Relaxed structures from a DFT study of these cases:
- a single W adatom on TiN(111), with a full layer of NH in the places of the next N
- a 2-atom W cluster on TiN(111), with a full layer of NH in the places of the next N
- a 3-atom W cluster on TiN(111), with a full layer of NH in the places of the next N
- a 4-atom W cluster on TiN(111), with a full layer of NH in the places of the next N
- a 5-atom W cluster on TiN(111), with a full layer of NH in the places of the next N
- a 6-atom W cluster on TiN(111), with a full layer of NH in the places of the next N

They can include metastable forms and reference structures, such as a clean host or a free molecule. Learned potentials proposed many of the starting structures, and made any amorphous part.

A slab (H12N48O12Ti48W2), relaxed in RPBE with the first 48 atoms held:
122
Lattice="10.3475 0 0 -5.1737 8.9612 0 0 0 28.9" pbc="T T F"
O 1.725 0 2
O 6.898 0 2
O -0.862 1.494 2
O 4.311 1.494 2
O 1.725 2.987 2
O 6.898 2.987 2
O -0.862 4.481 2
O 4.311 4.481 2
O -3.449 5.974 2
O 1.725 5.974 2
O -0.862 7.468 2
O 4.311 7.468 2
Ti 3.449 0 2.95
Ti 8.623 0 2.95
Ti 0.862 1.494 2.95
Ti 6.036 1.494 2.95
Ti -1.725 2.987 2.95
Ti 3.449 2.987 2.95
Ti 0.862 4.481 2.95
Ti 6.036 4.481 2.95
Ti -1.725 5.974 2.95
Ti 3.449 5.974 2.95
Ti -4.312 7.468 2.95
Ti 0.862 7.468 2.95
N 0 0 4.17
N 5.174 0 4.17
N 2.587 1.494 4.17
N 7.761 1.494 4.17
N 0 2.987 4.17
N 5.174 2.987 4.17
N -2.587 4.481 4.17
N 2.587 4.481 4.17
N 0 5.974 4.17
N 5.174 5.974 4.17
N -2.587 7.468 4.17
N 2.587 7.468 4.17
Ti 1.725 0 5.389
Ti 6.898 0 5.389
Ti -0.862 1.494 5.389
Ti 4.311 1.494 5.389
Ti 1.725 2.987 5.389
Ti 6.898 2.987 5.389
Ti -0.862 4.481 5.389
Ti 4.311 4.481 5.389
Ti -3.449 5.974 5.389
Ti 1.725 5.974 5.389
Ti -0.862 7.468 5.389
Ti 4.311 7.468 5.389
N 3.449 0.014 6.647
N 0.862 1.491 6.646
N 6.041 1.493 6.646
N 3.455 2.992 6.649
N 8.621 2.979 6.643
N 6.041 4.481 6.644
N -1.726 5.983 6.643
N 3.455 5.97 6.649
N -4.307 7.468 6.646
N 0.862 7.471 6.646
N 3.449 8.948 6.647
N 0.856 4.481 6.651
Ti 5.175 0.007 7.9
Ti 2.577 1.526 7.912
Ti 7.77 1.475 7.901
Ti -0.008 2.966 7.883
Ti 5.185 2.99 7.89
Ti -2.559 4.481 7.896
Ti 2.587 4.481 7.897
Ti -0.008 5.996 7.882
Ti 5.185 5.971 7.89
Ti 2.577 7.436 7.912
Ti -2.578 7.487 7.901
Ti 5.175 8.955 7.9
N 1.724 0.018 9.124
N 4.306 1.526 9.138
N 9.483 1.47 9.125
N 1.714 3.006 9.126
N 6.908 2.984 9.113
N -0.844 4.481 9.129
N 4.321 4.481 9.144
N -3.44 5.978 9.113
N 1.714 5.955 9.126
N 4.306 7.436 9.138
N -0.864 7.492 9.125
N 1.724 8.944 9.124
Ti 0.842 4.481 10.25
Ti 3.473 0.01 10.344
Ti 0.838 1.446 10.344
Ti 8.597 2.963 10.337
Ti -1.75 5.998 10.337
Ti 0.838 7.515 10.343
Ti 3.473 8.952 10.344
Ti 6.059 1.488 10.36
Ti 3.49 3.016 10.411
Ti 6.09 4.481 10.382
Ti 3.49 5.946 10.411
Ti -4.289 7.473 10.359
N 5.176 0.018 11.488
N 7.767 1.462 11.486
N 5.238 2.969 11.474
N 7.757 4.481 11.467
N 5.238 5.993 11.474
N -2.581 7.5 11.486
N 5.176 8.943 11.488
N 2.577 1.576 11.703
N -0.136 2.929 11.743
N -0.136 6.032 11.743
N 2.577 7.385 11.703
N 3.093 4.481 12.026
H 5.198 0.044 12.509
H 2.818 0.933 12.472
H 7.723 1.496 12.507
H 5.314 2.913 12.49
W 1.577 3.19 12.544
H -2.482 4.481 12.482
W 1.577 5.772 12.544
H 5.313 6.049 12.49
H -2.624 7.465 12.507
H 2.817 8.028 12.472
H -5.149 8.917 12.509
H -0.64 2.605 12.609
H -0.64 6.358 12.608
H 3.897 4.481 12.68

A slab (H12N48O12Ti48W2), relaxed in PBEsol with the first 48 atoms held:
122
Lattice="10.3475 0 0 -5.1737 8.9612 0 0 0 28.9" pbc="T T F"
O 1.725 0 2
O 6.898 0 2
O -0.862 1.494 2
O 4.311 1.494 2
O 1.725 2.987 2
O 6.898 2.987 2
O -0.862 4.481 2
O 4.311 4.481 2
O -3.449 5.974 2
O 1.725 5.974 2
O -0.862 7.468 2
O 4.311 7.468 2
Ti 3.449 0 2.95
Ti 8.623 0 2.95
Ti 0.862 1.494 2.95
Ti 6.036 1.494 2.95
Ti -1.725 2.987 2.95
Ti 3.449 2.987 2.95
Ti 0.862 4.481 2.95
Ti 6.036 4.481 2.95
Ti -1.725 5.974 2.95
Ti 3.449 5.974 2.95
Ti -4.312 7.468 2.95
Ti 0.862 7.468 2.95
N 0 0 4.17
N 5.174 0 4.17
N 2.587 1.494 4.17
N 7.761 1.494 4.17
N 0 2.987 4.17
N 5.174 2.987 4.17
N -2.587 4.481 4.17
N 2.587 4.481 4.17
N 0 5.974 4.17
N 5.174 5.974 4.17
N -2.587 7.468 4.17
N 2.587 7.468 4.17
Ti 1.725 0 5.389
Ti 6.898 0 5.389
Ti -0.862 1.494 5.389
Ti 4.311 1.494 5.389
Ti 1.725 2.987 5.389
Ti 6.898 2.987 5.389
Ti -0.862 4.481 5.389
Ti 4.311 4.481 5.389
Ti -3.449 5.974 5.389
Ti 1.725 5.974 5.389
Ti -0.862 7.468 5.389
Ti 4.311 7.468 5.389
N 3.45 0.013 6.602
N 0.863 1.49 6.6
N 6.041 1.493 6.601
N 3.454 2.991 6.604
N 8.62 2.979 6.597
N 0.858 4.481 6.604
N 6.039 4.481 6.596
N -1.727 5.983 6.597
N 3.454 5.97 6.604
N -4.306 7.469 6.6
N 0.863 7.471 6.6
N 3.45 8.949 6.602
Ti 5.176 0.007 7.826
Ti 2.578 1.521 7.835
Ti 7.769 1.477 7.823
Ti -0.007 2.965 7.801
Ti 5.185 2.99 7.812
Ti -2.565 4.481 7.816
Ti 2.589 4.481 7.825
Ti -0.007 5.997 7.801
Ti 5.185 5.972 7.812
Ti 2.579 7.441 7.835
Ti -2.579 7.485 7.823
Ti 5.176 8.955 7.826
N 1.726 0.013 9.02
N 4.31 1.524 9.032
N 9.482 1.467 9.018
N 1.714 3.002 9.013
N 6.907 2.984 9.009
N -0.854 4.481 9.011
N 4.325 4.481 9.033
N -3.44 5.978 9.009
N 1.714 5.96 9.013
N 4.31 7.438 9.032
N -0.865 7.495 9.018
N 1.726 8.948 9.02
Ti 0.824 4.481 10.114
Ti 3.47 0.013 10.214
Ti 0.84 1.446 10.206
Ti 6.061 1.488 10.226
Ti 8.6 2.963 10.194
Ti 6.089 4.481 10.245
Ti -1.748 5.998 10.195
Ti -4.287 7.473 10.226
Ti 0.84 7.516 10.207
Ti 3.47 8.948 10.214
Ti 3.497 3.012 10.26
Ti 3.497 5.949 10.26
N 5.178 0.018 11.33
N 7.773 1.468 11.327
N 5.234 2.972 11.315
N -2.581 4.481 11.305
N 5.234 5.989 11.315
N -2.575 7.493 11.327
N 5.178 8.944 11.33
N 2.577 1.571 11.514
N -0.105 2.95 11.521
N -0.105 6.011 11.521
N 2.577 7.391 11.514
N 3.103 4.481 11.822
H 2.836 0.923 12.283
H 5.3 2.901 12.335
W 1.604 3.193 12.324
H -2.488 4.481 12.325
W 1.604 5.768 12.324
H 5.299 6.061 12.335
H 2.837 8.038 12.283
H 5.203 0.022 12.353
H 7.737 1.51 12.352
H -0.64 2.763 12.414
H 3.937 4.481 12.447
H -0.64 6.201 12.413
H -2.612 7.452 12.352
H -5.144 8.942 12.353

A slab (H12N48O12Ti48W2, net moment 2.5 μB), relaxed in RPBE with the first 48 atoms held:
122
Lattice="10.3475 0 0 -5.1737 8.9612 0 0 0 28.9" pbc="T T F"
O 1.725 0 2
O 6.898 0 2
O -0.862 1.494 2
O 4.311 1.494 2
O 1.725 2.987 2
O 6.898 2.987 2
O -0.862 4.481 2
O 4.311 4.481 2
O -3.449 5.974 2
O 1.725 5.974 2
O -0.862 7.468 2
O 4.311 7.468 2
Ti 3.449 0 2.95
Ti 8.623 0 2.95
Ti 0.862 1.494 2.95
Ti 6.036 1.494 2.95
Ti -1.725 2.987 2.95
Ti 3.449 2.987 2.95
Ti 0.862 4.481 2.95
Ti 6.036 4.481 2.95
Ti -1.725 5.974 2.95
Ti 3.449 5.974 2.95
Ti -4.312 7.468 2.95
Ti 0.862 7.468 2.95
N 0 0 4.17
N 5.174 0 4.17
N 2.587 1.494 4.17
N 7.761 1.494 4.17
N 0 2.987 4.17
N 5.174 2.987 4.17
N -2.587 4.481 4.17
N 2.587 4.481 4.17
N 0 5.974 4.17
N 5.174 5.974 4.17
N -2.587 7.468 4.17
N 2.587 7.468 4.17
Ti 1.725 0 5.389
Ti 6.898 0 5.389
Ti -0.862 1.494 5.389
Ti 4.311 1.494 5.389
Ti 1.725 2.987 5.389
Ti 6.898 2.987 5.389
Ti -0.862 4.481 5.389
Ti 4.311 4.481 5.389
Ti -3.449 5.974 5.389
Ti 1.725 5.974 5.389
Ti -0.862 7.468 5.389
Ti 4.311 7.468 5.389
N 8.628 0.003 6.641
N 0.869 1.494 6.642
N 6.037 1.494 6.645
N -1.719 2.984 6.641
N 3.449 2.988 6.646
N 0.862 4.487 6.641
N 6.033 4.475 6.642
N -1.73 5.971 6.641
N 3.444 5.977 6.642
N 0.859 7.473 6.642
N 6.036 7.462 6.641
N -1.725 8.96 6.645
Ti 5.167 0.012 7.899
Ti 2.601 1.494 7.899
Ti 7.765 1.494 7.896
Ti 0.012 2.993 7.883
Ti 5.167 2.975 7.899
Ti 2.585 4.485 7.896
Ti 7.76 4.468 7.883
Ti -0.011 5.981 7.883
Ti 5.163 5.967 7.883
Ti -2.589 7.464 7.896
Ti 2.586 7.481 7.883
Ti -5.162 8.955 7.883
N 6.9 0.005 9.12
N -0.845 1.494 9.121
N 4.312 1.494 9.15
N 1.727 2.991 9.12
N 6.9 2.983 9.12
N -0.862 4.481 9.121
N 4.307 4.48 9.12
N 1.716 5.989 9.121
N 6.89 5.96 9.121
N -0.867 7.468 9.12
N 4.311 7.468 9.121
N -3.446 8.957 9.12
Ti 0.834 1.494 10.337
Ti 6.091 1.494 10.339
Ti 3.422 3.035 10.339
Ti 6.05 4.505 10.337
Ti 0.876 7.444 10.337
Ti -1.752 8.913 10.339
Ti -1.723 2.992 10.373
Ti 0.858 4.48 10.374
Ti -1.722 5.971 10.373
Ti 3.452 5.978 10.373
Ti 6.031 7.469 10.373
Ti 3.451 8.957 10.374
N -0.001 0 11.474
N 7.782 1.494 11.473
N -0.001 2.988 11.474
N -2.586 4.481 11.474
N 2.576 4.499 11.473
N 0 5.974 11.474
N 5.174 5.975 11.474
N -2.598 7.449 11.473
N 2.588 7.467 11.474
N 2.558 1.494 11.686
N 5.188 3.013 11.686
N 0.014 8.936 11.686
H 1.769 1.494 12.346
H 5.582 3.696 12.347
H 0.408 8.253 12.346
H 7.736 1.494 12.493
H -0.042 3.005 12.494
H -2.551 4.507 12.494
H 2.599 4.459 12.493
H 0.005 5.929 12.494
H 5.179 6.019 12.494
H 2.623 7.441 12.494
H -2.575 7.489 12.493
H 5.132 8.943 12.494
W 4.311 1.493 12.639
W 4.313 1.492 14.932

A slab (H12N48O12Ti48W2, net moment 2.1 μB), relaxed in PBEsol with the first 48 atoms held:
122
Lattice="10.3475 0 0 -5.1737 8.9612 0 0 0 28.9" pbc="T T F"
O 1.725 0 2
O 6.898 0 2
O -0.862 1.494 2
O 4.311 1.494 2
O 1.725 2.987 2
O 6.898 2.987 2
O -0.862 4.481 2
O 4.311 4.481 2
O -3.449 5.974 2
O 1.725 5.974 2
O -0.862 7.468 2
O 4.311 7.468 2
Ti 3.449 0 2.95
Ti 8.623 0 2.95
Ti 0.862 1.494 2.95
Ti 6.036 1.494 2.95
Ti -1.725 2.987 2.95
Ti 3.449 2.987 2.95
Ti 0.862 4.481 2.95
Ti 6.036 4.481 2.95
Ti -1.725 5.974 2.95
Ti 3.449 5.974 2.95
Ti -4.312 7.468 2.95
Ti 0.862 7.468 2.95
N 0 0 4.17
N 5.174 0 4.17
N 2.587 1.494 4.17
N 7.761 1.494 4.17
N 0 2.987 4.17
N 5.174 2.987 4.17
N -2.587 4.481 4.17
N 2.587 4.481 4.17
N 0 5.974 4.17
N 5.174 5.974 4.17
N -2.587 7.468 4.17
N 2.587 7.468 4.17
Ti 1.725 0 5.389
Ti 6.898 0 5.389
Ti -0.862 1.494 5.389
Ti 4.311 1.494 5.389
Ti 1.725 2.987 5.389
Ti 6.898 2.987 5.389
Ti -0.862 4.481 5.389
Ti 4.311 4.481 5.389
Ti -3.449 5.974 5.389
Ti 1.725 5.974 5.389
Ti -0.862 7.468 5.389
Ti 4.311 7.468 5.389
N 3.449 -0.001 6.599
N 8.628 0.003 6.595
N 0.867 1.494 6.596
N 6.037 1.494 6.599
N -1.719 2.985 6.595
N 3.449 2.988 6.599
N 0.862 4.487 6.595
N 6.033 4.476 6.596
N -1.73 5.971 6.595
N 3.444 5.977 6.596
N 0.86 7.472 6.596
N 6.036 7.462 6.595
Ti 5.168 0.01 7.819
Ti 2.598 1.494 7.819
Ti 7.767 1.494 7.817
Ti 0.01 2.993 7.808
Ti 5.168 2.978 7.819
Ti 2.584 4.486 7.817
Ti 7.76 4.469 7.807
Ti -0.01 5.98 7.808
Ti 5.164 5.968 7.807
Ti -2.59 7.463 7.817
Ti 2.586 7.479 7.808
Ti -5.164 8.956 7.808
N 6.903 0.003 9.012
N -0.848 1.494 9.017
N 4.312 1.494 9.042
N 1.724 2.992 9.012
N 6.903 2.985 9.011
N -0.862 4.481 9.017
N 4.307 4.484 9.012
N 1.718 5.987 9.017
N 6.891 5.962 9.016
N -0.867 7.465 9.012
N 4.311 7.468 9.017
N -3.449 8.956 9.012
Ti 0.837 1.494 10.202
Ti 6.1 1.494 10.193
Ti -1.721 2.991 10.237
Ti 3.418 3.042 10.193
Ti 0.858 4.482 10.237
Ti 6.049 4.503 10.202
Ti -1.723 5.97 10.237
Ti 3.451 5.979 10.237
Ti 0.875 7.446 10.202
Ti 6.031 7.467 10.237
Ti -1.756 8.906 10.193
Ti 3.452 8.958 10.237
N 0.002 0.001 11.313
N 7.778 1.494 11.312
N 0.002 2.986 11.313
N 2.578 4.495 11.312
N 7.759 4.48 11.313
N 0 5.976 11.313
N 5.174 5.972 11.313
N -2.595 7.453 11.312
N 2.585 7.469 11.313
N 2.56 1.494 11.476
N 5.188 3.011 11.476
N 0.013 8.938 11.476
H 1.789 1.494 12.169
H 5.573 3.678 12.168
H 0.399 8.271 12.168
H 7.703 1.494 12.335
H -0.039 3.002 12.336
H 2.616 4.431 12.335
H -2.554 4.507 12.336
H 0.006 5.933 12.336
H 5.18 6.016 12.336
H 2.62 7.442 12.336
H -2.558 7.518 12.335
H 5.135 8.946 12.336
W 4.312 1.494 12.427
W 4.31 1.494 14.66

A slab (H12N48O12Ti48W3, net moment 1.7 μB), relaxed in r2SCAN+rVV10 with the first 48 atoms held:
123
Lattice="10.3475 0 0 -5.1737 8.9612 0 0 0 28.9" pbc="T T F"
O 1.725 0 2
O 6.898 0 2
O -0.862 1.494 2
O 4.311 1.494 2
O 1.725 2.987 2
O 6.898 2.987 2
O -0.862 4.481 2
O 4.311 4.481 2
O -3.449 5.974 2
O 1.725 5.974 2
O -0.862 7.468 2
O 4.311 7.468 2
Ti 3.449 0 2.95
Ti 8.623 0 2.95
Ti 0.862 1.494 2.95
Ti 6.036 1.494 2.95
Ti -1.725 2.987 2.95
Ti 3.449 2.987 2.95
Ti 0.862 4.481 2.95
Ti 6.036 4.481 2.95
Ti -1.725 5.974 2.95
Ti 3.449 5.974 2.95
Ti -4.312 7.468 2.95
Ti 0.862 7.468 2.95
N 0 0 4.17
N 5.174 0 4.17
N 2.587 1.494 4.17
N 7.761 1.494 4.17
N 0 2.987 4.17
N 5.174 2.987 4.17
N -2.587 4.481 4.17
N 2.587 4.481 4.17
N 0 5.974 4.17
N 5.174 5.974 4.17
N -2.587 7.468 4.17
N 2.587 7.468 4.17
Ti 1.725 0 5.389
Ti 6.898 0 5.389
Ti -0.862 1.494 5.389
Ti 4.311 1.494 5.389
Ti 1.725 2.987 5.389
Ti 6.898 2.987 5.389
Ti -0.862 4.481 5.389
Ti 4.311 4.481 5.389
Ti -3.449 5.974 5.389
Ti 1.725 5.974 5.389
Ti -0.862 7.468 5.389
Ti 4.311 7.468 5.389
N 3.445 -0.001 6.612
N 0.859 1.498 6.605
N 6.032 1.489 6.607
N 3.45 2.988 6.606
N 8.617 2.989 6.611
N 0.865 4.486 6.611
N 6.039 4.478 6.612
N -1.724 5.974 6.614
N 3.456 5.975 6.608
N -4.309 7.471 6.612
N 0.864 7.463 6.612
N 3.448 8.96 6.607
Ti 0.002 0.015 7.833
Ti 2.572 1.499 7.831
Ti 7.747 1.491 7.828
Ti -0.007 2.999 7.828
Ti 5.178 2.975 7.835
Ti 2.595 4.491 7.832
Ti 5.189 5.973 7.838
Ti 2.595 7.457 7.836
Ti -0.005 8.948 7.833
Ti -2.585 4.487 7.851
Ti -0.005 5.975 7.851
Ti -2.584 7.46 7.85
N 6.897 0.002 9.043
N -0.858 1.492 9.038
N 4.315 1.497 9.039
N 1.723 2.984 9.039
N 4.31 4.484 9.046
N 4.308 7.466 9.043
N 6.9 2.993 9.056
N -0.874 4.501 9.068
N -3.426 5.972 9.079
N 1.718 5.975 9.057
N -0.87 7.446 9.075
N -3.447 8.956 9.052
Ti 3.499 0.039 10.224
Ti -1.671 2.948 10.216
Ti 0.868 4.416 10.22
Ti 5.983 7.445 10.236
Ti 8.623 0.001 10.259
Ti 0.87 1.486 10.294
Ti 6.042 1.505 10.291
Ti 3.45 2.99 10.26
Ti 5.986 4.5 10.258
Ti -1.72 5.974 10.284
Ti 3.434 5.976 10.291
Ti 0.87 7.52 10.257
N 0.011 2.968 11.348
N 5.186 0.029 11.351
N 2.592 1.49 11.358
N 7.764 1.507 11.36
N 5.165 2.992 11.359
N 2.572 4.487 11.364
N 5.145 5.979 11.359
N 2.586 7.479 11.36
N -5.171 8.959 11.359
N -2.627 7.545 11.525
N 7.715 4.421 11.553
N 0.065 5.995 11.564
H -3.122 8.44 11.739
H 7.388 3.456 11.796
H 1.064 5.784 11.793
H 10.239 0.001 12.37
H 7.802 1.377 12.368
H 2.66 1.564 12.37
H -0.028 3.017 12.365
H 5.104 2.965 12.374
H 2.667 4.363 12.368
H 5.18 5.983 12.376
H 2.618 7.538 12.375
H -0.032 8.931 12.369
W -2.403 4.859 13.505
W -0.384 6.054 13.545
W -2.368 7.187 13.505

A slab (H12N48O12Ti48W3, net moment 0.4 μB), relaxed in r2SCAN+rVV10 with the first 48 atoms held:
123
Lattice="10.3475 0 0 -5.1737 8.9612 0 0 0 28.9" pbc="T T F"
O 1.725 0 2
O 6.898 0 2
O -0.862 1.494 2
O 4.311 1.494 2
O 1.725 2.987 2
O 6.898 2.987 2
O -0.862 4.481 2
O 4.311 4.481 2
O -3.449 5.974 2
O 1.725 5.974 2
O -0.862 7.468 2
O 4.311 7.468 2
Ti 3.449 0 2.95
Ti 8.623 0 2.95
Ti 0.862 1.494 2.95
Ti 6.036 1.494 2.95
Ti -1.725 2.987 2.95
Ti 3.449 2.987 2.95
Ti 0.862 4.481 2.95
Ti 6.036 4.481 2.95
Ti -1.725 5.974 2.95
Ti 3.449 5.974 2.95
Ti -4.312 7.468 2.95
Ti 0.862 7.468 2.95
N 0 0 4.17
N 5.174 0 4.17
N 2.587 1.494 4.17
N 7.761 1.494 4.17
N 0 2.987 4.17
N 5.174 2.987 4.17
N -2.587 4.481 4.17
N 2.587 4.481 4.17
N 0 5.974 4.17
N 5.174 5.974 4.17
N -2.587 7.468 4.17
N 2.587 7.468 4.17
Ti 1.725 0 5.389
Ti 6.898 0 5.389
Ti -0.862 1.494 5.389
Ti 4.311 1.494 5.389
Ti 1.725 2.987 5.389
Ti 6.898 2.987 5.389
Ti -0.862 4.481 5.389
Ti 4.311 4.481 5.389
Ti -3.449 5.974 5.389
Ti 1.725 5.974 5.389
Ti -0.862 7.468 5.389
Ti 4.311 7.468 5.389
N 3.447 0 6.607
N 8.622 0 6.618
N 0.863 1.485 6.618
N 6.037 1.501 6.608
N -1.723 2.988 6.612
N 3.45 2.986 6.609
N 0.862 4.465 6.613
N 6.035 4.497 6.613
N -1.724 5.976 6.609
N 3.451 5.973 6.612
N -4.311 7.477 6.618
N 0.863 7.46 6.608
Ti 5.175 0 7.808
Ti 2.594 1.491 7.837
Ti 7.761 1.505 7.835
Ti 5.175 3.008 7.835
Ti -2.581 4.476 7.833
Ti 2.592 4.485 7.833
Ti 0.001 5.954 7.835
Ti -2.58 7.47 7.837
Ti 2.587 7.456 7.835
Ti 10.337 0 7.869
Ti -0.007 2.955 7.86
Ti 5.167 6.006 7.86
N 6.897 0 9.037
N 4.326 1.496 9.037
N 6.896 3.011 9.044
N -0.864 4.474 9.044
N 4.31 4.488 9.044
N 1.722 5.95 9.044
N -0.847 7.466 9.037
N 1.728 0 9.062
N 9.472 1.49 9.061
N 1.721 2.969 9.055
N -3.453 5.993 9.055
N 4.299 7.471 9.061
Ti 8.563 0 10.217
Ti 6.003 1.51 10.229
Ti -1.752 3.043 10.248
Ti 3.421 5.919 10.248
Ti 0.83 7.452 10.229
Ti 3.487 0 10.272
Ti 0.901 1.464 10.305
Ti 3.456 2.99 10.274
Ti 0.871 4.468 10.257
Ti 6.045 4.494 10.257
Ti -1.718 5.971 10.273
Ti -4.273 7.498 10.306
N 5.196 0 11.342
N 2.668 1.513 11.347
N -2.506 7.449 11.347
N 5.18 3.001 11.352
N -2.593 4.505 11.361
N 2.581 4.457 11.361
N 0.006 5.96 11.351
N 7.713 1.551 11.492
N -0.004 2.969 11.547
N 5.169 5.993 11.547
N 2.539 7.411 11.492
N 0.56 0 11.865
H 6.994 1.581 12.222
H 1.82 7.381 12.222
H 0.253 3.622 12.292
H 5.426 5.34 12.292
H 5.155 0.001 12.357
H 2.677 1.564 12.361
H 5.128 2.971 12.366
H -2.569 4.47 12.376
H 2.604 4.493 12.376
H -0.046 5.992 12.366
H -2.496 7.399 12.361
H 1.359 0.001 12.508
W 9.425 1.309 12.474
W 4.251 7.653 12.474
W 9.034 0.001 14.416

A slab (H12N48O12Ti48W3), relaxed in r2SCAN+rVV10 with the first 48 atoms held:
123
Lattice="10.3475 0 0 -5.1737 8.9612 0 0 0 28.9" pbc="T T F"
O 1.725 0 2
O 6.898 0 2
O -0.862 1.494 2
O 4.311 1.494 2
O 1.725 2.987 2
O 6.898 2.987 2
O -0.862 4.481 2
O 4.311 4.481 2
O -3.449 5.974 2
O 1.725 5.974 2
O -0.862 7.468 2
O 4.311 7.468 2
Ti 3.449 0 2.95
Ti 8.623 0 2.95
Ti 0.862 1.494 2.95
Ti 6.036 1.494 2.95
Ti -1.725 2.987 2.95
Ti 3.449 2.987 2.95
Ti 0.862 4.481 2.95
Ti 6.036 4.481 2.95
Ti -1.725 5.974 2.95
Ti 3.449 5.974 2.95
Ti -4.312 7.468 2.95
Ti 0.862 7.468 2.95
N 0 0 4.17
N 5.174 0 4.17
N 2.587 1.494 4.17
N 7.761 1.494 4.17
N 0 2.987 4.17
N 5.174 2.987 4.17
N -2.587 4.481 4.17
N 2.587 4.481 4.17
N 0 5.974 4.17
N 5.174 5.974 4.17
N -2.587 7.468 4.17
N 2.587 7.468 4.17
Ti 1.725 0 5.389
Ti 6.898 0 5.389
Ti -0.862 1.494 5.389
Ti 4.311 1.494 5.389
Ti 1.725 2.987 5.389
Ti 6.898 2.987 5.389
Ti -0.862 4.481 5.389
Ti 4.311 4.481 5.389
Ti -3.449 5.974 5.389
Ti 1.725 5.974 5.389
Ti -0.862 7.468 5.389
Ti 4.311 7.468 5.389
N 3.455 0.006 6.613
N 0.868 1.495 6.613
N 6.04 1.493 6.611
N 3.448 2.993 6.616
N 8.621 2.983 6.611
N 0.854 4.478 6.612
N 6.031 4.489 6.613
N -1.729 5.978 6.617
N 3.442 5.968 6.613
N -4.303 7.47 6.613
N 0.858 7.463 6.614
N 3.45 8.96 6.604
Ti 5.171 0 7.822
Ti 10.34 0.001 7.83
Ti 2.594 1.489 7.827
Ti 7.77 1.477 7.829
Ti 0.003 2.989 7.822
Ti 5.17 2.988 7.829
Ti -2.586 4.483 7.829
Ti 2.564 4.481 7.835
Ti -0.001 5.964 7.828
Ti 5.158 6.001 7.809
Ti -2.577 7.489 7.836
Ti 2.59 7.474 7.831
N -0.842 1.492 9.034
N 4.323 1.488 9.039
N 6.899 2.985 8.979
N -0.864 4.467 9.039
N 4.317 4.484 9.046
N 6.892 5.97 9.047
N 4.312 7.468 9.044
N 1.714 8.943 9.034
N 1.746 0.017 9.063
N 1.751 3.002 9.062
N 1.7 5.965 9.062
N -0.888 7.452 9.062
Ti 0.888 1.495 10.221
Ti 6.091 1.505 10.193
Ti 8.586 2.943 10.191
Ti 0.847 7.445 10.222
Ti 3.468 8.928 10.23
Ti 3.459 0.016 10.342
Ti 3.477 3.002 10.327
Ti 0.844 4.482 10.341
Ti 6.029 4.492 10.282
Ti -1.751 5.956 10.328
Ti 3.441 5.984 10.275
Ti -4.316 7.48 10.275
N 5.158 6.001 11.338
N 0.01 0.006 11.352
N 2.58 4.504 11.362
N -2.603 7.484 11.362
N 2.577 7.462 11.352
N 2.57 1.506 11.549
N 5.153 3.114 11.508
N 7.658 4.556 11.509
N 5.21 0.009 11.575
N 7.828 1.378 11.578
N -0.028 2.965 11.573
N 0 5.994 11.55
H 0.025 2.183 12.239
H 0.693 8.535 12.237
H 8.191 0.758 12.319
H 1.91 1.458 12.321
H 0.373 6.545 12.32
W 4.452 1.586 12.45
W 6.949 2.887 12.374
W -1.017 4.412 12.448
H 2.604 4.512 12.377
H 5.18 5.963 12.352
H 2.668 7.396 12.363
H -2.619 7.469 12.377
H 5.198 8.857 12.364
H 3.586 1.556 13.984
H -0.598 5.17 13.981
